Relaxed structures: NiAl(110) on TaN(001) (rock salt structure)

The metal film is strained to fit the substrate, and the learned potential PET-MAD placed it. DFT then relaxed the substrate's upper half and the film's two nearest planes, with the rest of the film rigid.

The substrate's slab alone (24 N and 24 Ta atoms), relaxed in r2SCAN+rVV10:
48
Lattice="3.1021 6.2042 0 -6.2042 6.2042 0 0 0 26.6515" pbc="T T F"
N -1.56 1.561 5.5
N -4.662 4.663 5.5
N -1.56 4.663 5.5
N 1.542 4.663 5.5
N -4.662 7.765 5.5
N -1.56 7.765 5.5
Ta -0.009 0.008 5.83
Ta -3.111 3.111 5.83
Ta -0.009 3.111 5.83
Ta -3.111 6.213 5.83
Ta -0.009 6.213 5.83
Ta -3.111 9.315 5.83
N 0 0 7.877
Ta -1.551 1.551 7.877
N -3.102 3.102 7.877
N 0 3.102 7.877
Ta -4.653 4.653 7.877
Ta -1.551 4.653 7.877
Ta 1.551 4.653 7.877
N -3.102 6.204 7.877
N 0 6.204 7.877
Ta -4.653 7.755 7.877
Ta -1.551 7.755 7.877
N -3.102 9.306 7.877
N 1.639 4.576 10.039
N 1.674 7.63 10.043
N -1.479 7.668 10.041
N -4.81 7.925 10.049
N -1.437 10.723 10.042
Ta -0.137 3.227 10.147
N -1.713 4.817 10.052
Ta -3.253 6.316 10.146
Ta -2.975 3.028 10.182
Ta -6.066 6.138 10.178
Ta 0.047 6.118 10.187
Ta -3.057 9.222 10.194
Ta -1.503 4.627 12.127
Ta 1.574 4.684 12.12
Ta -4.601 7.734 12.126
Ta 1.492 7.727 12.125
Ta -1.525 7.798 12.124
Ta -1.602 10.82 12.126
N 0.024 3.061 12.388
N -3.076 6.169 12.383
N 0.008 0.035 12.471
N -3.092 3.142 12.496
N -0.026 6.195 12.518
N -3.127 9.299 12.528

The substrate's slab alone (24 N and 24 Ta atoms), relaxed in r2SCAN+rVV10:
48
Lattice="3.1021 6.2042 0 -6.2042 6.2042 0 0 0 26.6515" pbc="T T F"
N -1.56 1.561 5.5
N -4.662 4.663 5.5
N -1.56 4.663 5.5
N 1.542 4.663 5.5
N -4.662 7.765 5.5
N -1.56 7.765 5.5
Ta -0.009 0.008 5.83
Ta -3.111 3.111 5.83
Ta -0.009 3.111 5.83
Ta -3.111 6.213 5.83
Ta -0.009 6.213 5.83
Ta -3.111 9.315 5.83
N 0 0 7.877
Ta -1.551 1.551 7.877
N -3.102 3.102 7.877
N 0 3.102 7.877
Ta -4.653 4.653 7.877
Ta -1.551 4.653 7.877
Ta 1.551 4.653 7.877
N -3.102 6.204 7.877
N 0 6.204 7.877
Ta -4.653 7.755 7.877
Ta -1.551 7.755 7.877
N -3.102 9.306 7.877
N -1.521 1.577 10.06
N -4.623 4.679 10.06
N -1.519 4.681 10.06
N 1.583 4.681 10.06
N -4.621 7.783 10.06
N -1.519 7.783 10.06
Ta -3.074 3.127 10.233
Ta 0.025 3.124 10.232
Ta -6.176 6.229 10.233
Ta -3.077 6.226 10.232
Ta 0.025 6.226 10.233
Ta -3.077 9.328 10.233
Ta -1.569 4.637 12.174
Ta 1.533 4.637 12.174
Ta -4.671 7.739 12.174
Ta -1.569 7.739 12.174
Ta 1.533 7.739 12.174
Ta -1.57 10.841 12.174
N -0.016 3.088 12.543
N -3.118 6.19 12.543
N -0.016 6.19 12.543
N 3.086 6.19 12.543
N -3.118 9.292 12.543
N -0.016 9.292 12.543

The strained film alone (20 Al and 20 Ni atoms), relaxed in r2SCAN+rVV10:
40
Lattice="3.1021 6.2042 0 -6.2042 6.2042 0 0 0 26.6515" pbc="T T F"
Al -0.374 3.43 14.63
Al 2.108 4.671 14.63
Al -4.717 5.911 14.63
Al -2.235 7.152 14.63
Al 0.247 8.393 14.63
Ni -0.684 0.948 14.797
Ni -2.545 4.67 14.797
Ni -0.064 5.911 14.797
Ni -4.406 8.393 14.797
Ni -1.925 9.634 14.797
Al 0.557 1.568 16.733
Al -3.786 4.05 16.733
Al -1.304 5.29 16.733
Al 1.178 6.531 16.733
Al -3.165 9.013 16.733
Ni -1.614 2.809 16.753
Ni 0.867 4.05 16.753
Ni -3.476 6.531 16.753
Ni -0.994 7.772 16.753
Ni -2.855 11.495 16.753
Ni -0.683 0.947 18.769
Al -0.373 3.429 18.769
Ni -2.545 4.669 18.769
Al 2.109 4.669 18.769
Al -4.716 5.91 18.769
Ni -0.063 5.91 18.769
Al -2.234 7.151 18.769
Ni -4.406 8.392 18.769
Al 0.247 8.392 18.769
Ni -1.924 9.633 18.769
Al 0.558 1.567 20.79
Ni -1.614 2.808 20.79
Al -3.785 4.049 20.79
Ni 0.868 4.049 20.79
Al -1.304 5.29 20.79
Ni -3.475 6.531 20.79
Al 1.178 6.531 20.79
Ni -0.994 7.771 20.79
Al -3.165 9.012 20.79
Ni -2.855 11.494 20.79
